Relaxed structures: Fm-3m LiBr(100) on I41/a CaMoO4(001)

2 cells of LiBr(100) on 1 of CaMoO4(001), with [010] along [100]; the film is strained by −4.3% and −4.3% in the plane and +3.3% along its normal. The learned potential PET-MAD placed the film on the substrate, for up to three pairs of terminations. DFT then relaxed up to 6 Å on each side of the interface, with the rest of the substrate held and the rest of the film rigid, and the same atoms of each slab alone.

The interface (14 Br, 7 Ca, 14 Li, 7 Mo and 28 O atoms), relaxed in r2SCAN+rVV10:
70
Lattice="5.2092 0 0 0 5.2092 0 0 0 51.2" pbc="T T F"
O 4.327 1.164 6.772
O 0.876 4.057 6.77
Mo 5.205 0.004 7.745
Ca 2.602 2.605 7.799
O 1.283 0.893 8.649
O 3.923 4.317 8.648
O 3.955 1.758 9.584
O 1.255 3.451 9.587
Ca 2.603 0 10.522
Mo 0 2.604 10.527
O 0.802 1.357 11.499
O 4.406 3.852 11.498
O 3.404 1.343 12.408
O 1.805 3.866 12.408
Ca 0 0 13.376
Mo 2.605 2.605 13.376
O 1.343 1.805 14.344
O 3.866 3.404 14.344
O 3.866 0.799 15.234
O 1.343 4.41 15.234
Mo 2.605 0 16.202
Ca 0 2.605 16.202
O 1.805 1.262 17.17
O 3.404 3.947 17.17
O 4.41 1.262 18.06
O 0.799 3.947 18.06
Mo 0 0 19.028
Ca 2.605 2.605 19.028
O 1.262 0.799 19.996
O 3.947 4.41 19.996
O 3.967 1.805 20.896
O 1.241 3.405 20.896
Ca 2.604 0 21.854
Mo 5.208 2.605 21.879
O 0.847 1.345 22.817
O 4.358 3.863 22.817
O 3.506 1.347 23.693
O 1.699 3.86 23.692
Mo 2.602 2.603 24.599
Ca 5.207 5.208 24.661
O 1.458 1.68 25.567
O 3.743 3.529 25.568
Br 3.959 1.181 27.599
Li 1.358 1.441 27.577
Li 3.842 3.768 27.577
Br 1.24 4.029 27.598
Br 1.308 1.327 30.407
Li 3.917 1.27 30.42
Li 1.28 3.939 30.417
Br 3.889 3.882 30.407
Li 1.295 1.302 33.213
Br 3.9 1.302 33.213
Br 1.295 3.907 33.213
Li 3.9 3.907 33.213
Br 1.295 1.302 36.025
Li 3.9 1.302 36.025
Li 1.295 3.907 36.025
Br 3.9 3.907 36.025
Li 1.295 1.302 38.837
Br 3.9 1.302 38.837
Br 1.295 3.907 38.837
Li 3.9 3.907 38.837
Br 1.291 1.301 41.59
Br 3.896 3.906 41.59
Li 3.896 1.304 41.72
Li 1.292 3.909 41.72
Li 1.302 1.302 44.188
Li 3.906 3.907 44.188
Br 3.908 1.3 44.452
Br 1.303 3.904 44.452

The strained slab of Fm-3m LiBr(100) alone (14 Br and 14 Li atoms), relaxed in r2SCAN+rVV10:
28
Lattice="5.2092 0 0 0 5.2092 0 0 0 30.24" pbc="T T F"
Br 3.901 1.301 6.685
Br 1.297 3.906 6.678
Li 1.297 1.301 6.964
Li 3.898 3.907 6.961
Li 3.89 1.306 9.425
Li 1.294 3.908 9.403
Br 1.292 1.303 9.558
Br 3.9 3.908 9.555
Li 1.291 1.303 12.323
Br 3.896 1.303 12.323
Br 1.291 3.908 12.323
Li 3.896 3.908 12.323
Br 1.291 1.303 15.135
Li 3.896 1.303 15.135
Li 1.291 3.908 15.135
Br 3.896 3.908 15.135
Li 1.291 1.303 17.946
Br 3.896 1.303 17.946
Br 1.291 3.908 17.946
Li 3.896 3.908 17.946
Br 1.287 1.302 20.699
Br 3.892 3.907 20.699
Li 3.893 1.305 20.829
Li 1.288 3.909 20.829
Li 1.298 1.303 23.298
Li 3.902 3.908 23.298
Br 3.904 1.3 23.562
Br 1.299 3.905 23.562
